Relaxed surfaces of GaAlO3 (Pna21)

Miller indices refer to the conventional cell with roughly a = 5.0 Å, b = 4.9 Å, c = 7.2 Å. A slab's termination, or an adsorbate's site, needn't be the most stable one. Unless it was free, the lattice is the bulk crystal's, which may come from another functional.

A (001) slab (8 Al, 8 Ga and 24 O atoms), relaxed in r2SCAN with the first 16 atoms held:
40
Lattice="4.8881 0 0 0 5.0142 0 0 0 26.9287" pbc="T T F"
Ga 2.469 0.169 10.809
Ga 4.863 2.676 10.809
O 3.908 1.314 11.762
O 3.424 3.821 11.762
Al 2.447 2.383 12.431
Al 4.885 4.89 12.431
O 1.682 0.631 12.775
O 0.762 3.138 12.775
O 4.248 0.413 14.154
O 3.084 2.92 14.154
Ga 0.025 2.338 14.401
Ga 2.419 4.845 14.401
O 1.464 1.194 15.354
O 0.98 3.701 15.354
Al 0.003 0.124 16.023
Al 2.441 2.631 16.023
O 4.238 0.554 6.956
O 3.094 3.061 6.956
Ga 4.738 2.311 7.332
Ga 2.594 4.819 7.332
O 1.504 1.158 8.024
O 0.94 3.665 8.024
Al 0.032 0.106 8.784
Al 2.412 2.613 8.784
O 4.131 1.873 9.177
O 3.201 4.38 9.177
O 1.792 2.079 10.474
O 0.652 4.586 10.474
O 4.137 1.879 16.364
O 3.195 4.386 16.364
O 1.816 2.105 17.667
O 0.628 4.612 17.667
Ga 2.462 0.106 18.102
Ga 4.87 2.613 18.102
O 3.898 1.245 19.041
O 3.434 3.752 19.041
Al 2.312 2.341 19.465
Al 0.132 4.848 19.465
O 1.605 0.741 19.841
O 0.839 3.248 19.841

A (100) slab (12 Al, 12 Ga and 36 O atoms), relaxed in r2SCAN:
60
Lattice="4.8881 0 0 0 7.1837 0 0 0 28.8627" pbc="T T F"
O 3.725 3.209 6.858
O 4.043 6.252 7.466
Ga 4.763 4.499 7.562
O 1.682 4.769 7.744
Al 2.468 2.996 8.099
Ga 4.741 0.846 8.224
Al 2.486 6.265 8.434
O 2.949 1.095 8.522
O 0.774 2.452 8.613
O 0.994 7.016 9.268
O 3.425 3.532 9.499
O 3.234 6.081 10.088
O 0.711 4.699 10.408
Ga 2.456 0.907 10.521
Al 0.03 2.966 10.476
Al 0.054 6.355 10.792
Ga 2.497 4.442 10.9
O 4.298 1.136 10.973
O 1.685 2.486 11.284
O 1.488 7.1 11.832
O 3.921 3.493 12.001
O 4.163 6.093 12.551
O 1.853 4.713 12.837
Ga 0.07 0.887 12.966
Al 2.486 2.845 13.08
Ga 0.014 4.456 13.344
Al 2.48 6.437 13.302
O 3.127 1.122 13.545
O 0.8 2.503 13.802
O 1.029 7.108 14.344
O 3.473 3.516 14.518
O 3.244 6.095 15.061
O 0.683 4.714 15.318
Ga 2.458 0.864 15.519
Al 0.036 2.845 15.561
Al 0.042 6.437 15.782
Ga 2.514 4.479 15.897
O 4.297 1.121 16.025
O 1.719 2.501 16.312
O 1.477 7.085 16.862
O 3.932 3.508 17.03
O 4.129 6.078 17.579
O 1.854 4.727 17.89
Ga 0.052 0.851 17.963
Al 2.498 2.763 18.071
Ga 0.012 4.499 18.341
Al 2.474 6.558 18.386
O 3.156 1.107 18.455
O 0.79 2.489 18.775
O 0.981 7.124 19.364
O 3.438 3.424 19.595
O 3.218 6.043 20.25
O 0.505 4.687 20.341
Al 0.042 2.673 20.429
Ga 2.297 4.438 20.638
Al 0.024 6.588 20.764
O 4.126 1.177 21.119
Ga 2.319 0.908 21.301
O 1.599 2.66 21.397
O 1.281 6.801 22.005

A (112) slab (20 Al, 20 Ga and 60 O atoms), relaxed in r2SCAN with the first 32 atoms held:
100
Lattice="7.0025 0 0 -0.1784 10.0305 0 0 0 26.38" pbc="T T F"
O 0.062 4.739 11.233
O 3.579 6.391 11.258
O 3.245 1.192 11.446
O 5.287 2.697 11.353
O 0.564 9.352 11.646
O 2.67 4.099 11.89
O 6.101 7.098 11.984
O 0.723 1.936 12.134
O 3.172 8.713 12.302
O 5.378 0.213 12.451
O 5.037 4.928 12.76
O 1.537 6.337 12.765
Al 3.325 5.619 13.009
Al 6.823 5.616 13.011
Al 0.087 0.48 13.136
Al 3.592 0.482 13.133
Ga 1.478 8.259 13.122
Ga 5.015 8.284 13.096
Ga 1.81 3.079 13.291
Ga 5.346 3.104 13.265
O 3.653 2.296 13.74
O 0.167 3.948 13.765
O 1.875 0.254 13.86
O 6.657 8.78 13.953
O 4.154 6.909 14.153
O 6.26 1.656 14.396
O 2.689 4.655 14.49
O 4.135 9.523 14.641
O 6.762 6.27 14.809
O 1.787 7.8 14.958
O 1.625 2.485 15.266
O 5.127 3.894 15.271
O 6.069 1.634 7.006
O 0.5 6.462 7.077
O 5.135 4.82 7.287
O 4.12 9.442 7.34
O 3.103 3.512 7.356
O 1.657 1.108 7.696
Ga 5.04 2.925 7.683
Al 6.972 0.568 8.021
Ga 1.568 2.972 8.149
Al 6.606 5.354 8.083
Al 3.23 0.417 8.21
Al 3.576 5.068 8.202
Ga 4.997 8.162 8.244
O 3.521 6.931 8.258
Ga 1.635 7.11 8.275
O 6.777 8.852 8.478
O 6.838 3.616 8.711
O 1.857 5.181 8.943
O 4.19 1.696 9.114
O 6.002 6.533 9.372
O 2.432 9.509 9.581
O 4.257 4.338 9.72
O 6.8 1.128 9.807
O 1.816 2.642 9.979
O 1.422 7.359 10.187
O 4.872 8.767 10.188
Al 6.696 8.049 10.443
Ga 5.08 0.711 10.635
Al 0.01 2.949 10.598
Al 3.538 2.929 10.642
Al 3.144 8.125 10.605
Ga 1.592 0.718 10.678
Ga 1.78 5.506 10.818
Ga 5.224 5.53 10.846
Al 6.903 3.155 15.538
Al 3.393 3.227 15.559
Al 3.512 8.051 15.641
Ga 1.556 5.792 15.683
Al 0.003 8.021 15.665
Ga 5.439 0.638 15.802
Ga 1.984 0.656 15.774
Ga 5.121 5.785 15.781
O 3.807 1.52 16.244
O 0.076 9.849 16.243
O 3.259 6.346 16.389
O 5.282 7.79 16.391
O 0.591 4.449 16.601
O 2.721 9.332 16.937
O 6.318 2.085 17.005
O 0.747 7.054 17.12
O 3.179 3.911 17.216
O 5.224 5.224 17.733
O 1.745 1.559 17.928
Al 0.138 0.57 17.973
Al 3.597 0.962 17.991
Ga 1.565 3.495 18.129
Al 3.406 5.665 18.053
O 5.11 9.97 18.054
Ga 5.358 3.282 18.282
Ga 1.794 8.178 18.274
Ga 5.232 8.094 18.435
Al 0.033 5.654 18.499
O 3.464 7.418 18.744
O 1.852 5.319 18.829
O 0.656 9.358 18.971
O 4.189 2.195 19.066
O 6.921 3.834 19.069
O 6.292 6.989 19.35

A (110) slab (24 Al, 24 Ga and 72 O atoms), relaxed in r2SCAN:
120
Lattice="10.032 0 0 0.2562 10.0288 0 0 0 24.7031" pbc="T T F"
O 7.949 7.385 6.92
O 1.068 0.887 7.019
O 2.702 3.029 7.023
O 6.175 5.584 7.168
Ga 6.052 7.679 7.359
Ga 2.759 1.256 7.483
Ga 0.775 3.143 7.461
Ga 7.998 5.555 7.472
O 8.968 3.792 7.57
O 4.353 8.351 7.56
O 1.46 4.848 7.942
O 6.946 9.388 7.987
Al 3.189 4.193 8.362
Al 8.362 8.274 8.512
O 4.098 1.095 8.617
O 10.054 8.807 8.65
Al 0.363 0.488 8.675
O 8.756 1.214 8.653
O 4.88 3.706 8.713
O 3.797 5.937 8.685
Al 5.735 0.522 8.833
Al 5.621 5.375 8.882
O 9.004 6.427 8.935
Al 3.355 7.863 8.92
Al 8.157 2.875 9.002
Al 0.648 5.877 9.037
O 1.093 2.209 9.075
O 6.329 7.066 9.167
O 2.47 9.51 9.432
O 6.644 1.912 9.528
O 7.334 4.482 9.475
O 1.81 7.044 9.589
Ga 5.538 3.218 10.417
O 2.752 3.913 10.357
Ga 0.786 8.413 10.434
O 8.007 8.794 10.409
O 5.532 9.862 10.432
Ga 3.333 0.558 10.524
Ga 8.208 0.658 10.454
O 0.287 4.918 10.482
Ga 3.359 5.73 10.599
O 10.007 0.216 10.739
O 8.946 2.735 10.73
Ga 0.853 3.063 10.704
Ga 8.411 5.559 10.669
O 4.083 7.669 10.677
Ga 6.059 8.021 10.72
O 5.143 5.188 10.755
O 4.463 2.015 11.434
O 9.728 7.102 11.528
O 1.96 1.559 11.557
O 7.135 6.558 11.642
O 7.365 1.141 12.109
O 6.533 3.638 12.08
O 1.725 8.729 12.111
Al 5.597 0.491 12.208
Al 3.056 3.066 12.176
O 2.459 6.173 12.171
Al 8.318 8.082 12.237
Al 0.639 5.553 12.269
Al 0.687 0.404 12.42
Al 8.201 2.899 12.404
Al 5.839 5.42 12.435
Al 3.386 7.935 12.396
O 4.07 9.696 12.436
O 8.876 4.705 12.549
O 6.592 8.861 12.541
O 1.339 3.844 12.551
O 4.256 4.31 12.986
O 4.887 6.887 13.123
O 9.48 9.342 13.104
O 9.719 1.8 13.188
O 5.318 1.245 13.909
O 2.843 2.365 13.851
Ga 5.718 3.18 13.903
O 8.085 7.377 13.937
Ga 3.369 0.576 14.009
Ga 3.319 5.64 13.981
O 0.513 6.254 13.957
Ga 0.898 8.211 13.957
Ga 8.242 0.676 14.118
O 7.55 2.601 14.19
Ga 0.903 2.842 14.219
O 6.545 5.119 14.224
Ga 8.449 5.558 14.213
O 2.732 7.591 14.179
Ga 6.256 7.956 14.21
O 1.543 0.033 14.313
O 4.907 9.023 15.037
O 9.648 3.964 15.108
O 2.214 4.579 15.169
O 7.369 9.63 15.19
O 4.774 3.505 15.452
Al 3.72 7.898 15.612
O 10.083 8.428 15.602
Al 5.501 0.517 15.695
Al 3.067 2.85 15.741
Al 0.63 5.45 15.657
O 4.202 6.198 15.709
Al 8.245 3.065 15.791
O 3.596 1.02 15.923
O 1.384 2.165 15.924
O 8.805 1.424 16.005
O 9.017 6.079 16.028
O 6.607 7.174 15.986
Al 8.336 7.734 15.994
Al 6.032 5.496 16.122
Al 1.833 0.456 16.258
O 7.11 4.053 16.635
O 2.733 8.745 16.719
Ga 8.915 0.082 17.148
O 6.02 1.501 17.053
O 1.587 6.234 17.084
Ga 3.314 5.212 17.174
Ga 1.025 8.095 17.183
Ga 5.378 3.206 17.268
O 3.301 3.386 17.462
O 8.685 8.469 17.632
O 0.914 10.013 17.611
O 5.143 5.111 17.716
